Relaxed surfaces of CuTaO3 (R-3)

Miller indices refer to the conventional cell with roughly a = 5.3 Å, c = 14.9 Å. A slab's termination, or an adsorbate's site, needn't be the most stable one. Unless it was free, the lattice is the bulk crystal's, which may come from another functional.

A (0001) slab (4 Cu, 12 O and 4 Ta atoms), relaxed in r2SCAN:
20
Lattice="5.281 0 0 -2.6405 4.5735 0 0 0 23.1374" pbc="T T F"
Cu 0 0 7.828
O 1.944 0.045 8.1
O 4.27 1.661 8.1
O 1.707 2.867 8.1
Ta 0 3.049 8.983
Ta 2.641 1.525 9.361
O 0.937 1.721 10.274
O -1.618 2.902 10.274
O 0.682 4.524 10.274
Cu 0 0 10.889
Cu 0 3.049 12.248
O 1.618 0.147 12.864
O 4.344 1.328 12.864
O 1.959 3.098 12.864
Ta 2.641 1.525 13.777
Ta 0 0 14.154
O 3.574 0.182 15.038
O 1.011 1.388 15.038
O 3.337 3.004 15.038
Cu 0 3.049 15.309

A (0001) slab with CO added as an adsorbate (1 C, 12 Cu, 37 O and 12 Ta atoms), relaxed in r2SCAN with the first 30 atoms held:
62
Lattice="0 9.147 0 -7.9215 4.5735 0 0 0 23.1374" pbc="T T F"
Cu 0 0 6.578
Cu -2.641 4.574 6.578
Cu -5.281 9.147 6.578
O -1.011 1.661 6.85
O -3.574 2.867 6.85
O -5.977 4.619 6.85
O -0.696 4.619 6.85
O -3.652 6.235 6.85
O -6.214 7.441 6.85
O -0.933 7.441 6.85
O -3.337 9.192 6.85
O -6.292 10.808 6.85
Ta -5.281 3.049 7.733
Ta 0 3.049 7.733
Ta -2.641 7.623 7.733
Ta -2.641 1.525 8.111
Ta -5.281 6.098 8.111
Ta 0 6.098 8.111
O -1.618 2.902 9.024
O -4.599 4.524 9.024
O -6.985 6.295 9.024
O -1.704 6.295 9.024
O -4.259 7.475 9.024
O -7.24 9.098 9.024
O -1.959 9.098 9.024
O -4.344 10.868 9.024
O -6.899 12.049 9.024
Cu 0 0 9.639
Cu -2.641 4.574 9.639
Cu -5.281 9.147 9.639
Cu -7.919 7.608 10.957
Cu -2.638 7.609 11.044
Cu -5.278 12.182 11.014
O -0.933 1.311 11.618
O -3.328 3.079 11.639
O -6.293 4.704 11.635
O -1.025 4.708 11.617
O -3.581 5.89 11.629
O -5.959 7.661 11.618
O -0.68 7.652 11.63
O -3.654 9.285 11.629
O -6.217 10.47 11.633
Ta -5.289 6.1 12.545
Ta -0.007 6.068 12.544
Ta -2.619 10.658 12.546
Ta -2.641 4.553 12.91
Ta -5.284 9.139 12.907
Ta -7.911 13.708 12.909
O -1.866 3.004 13.759
O -4.346 4.745 13.802
O -1.628 5.936 13.806
O -6.955 6.004 13.759
O -4.593 7.572 13.806
O -7.013 9.245 13.756
O -1.694 9.321 13.808
O -4.266 10.52 13.801
O -7.225 12.135 13.801
Cu -2.638 7.609 14.059
Cu -5.279 12.182 14.059
Cu -0.003 3.036 14.705
C -7.909 7.601 16.484
O -7.902 7.587 17.62
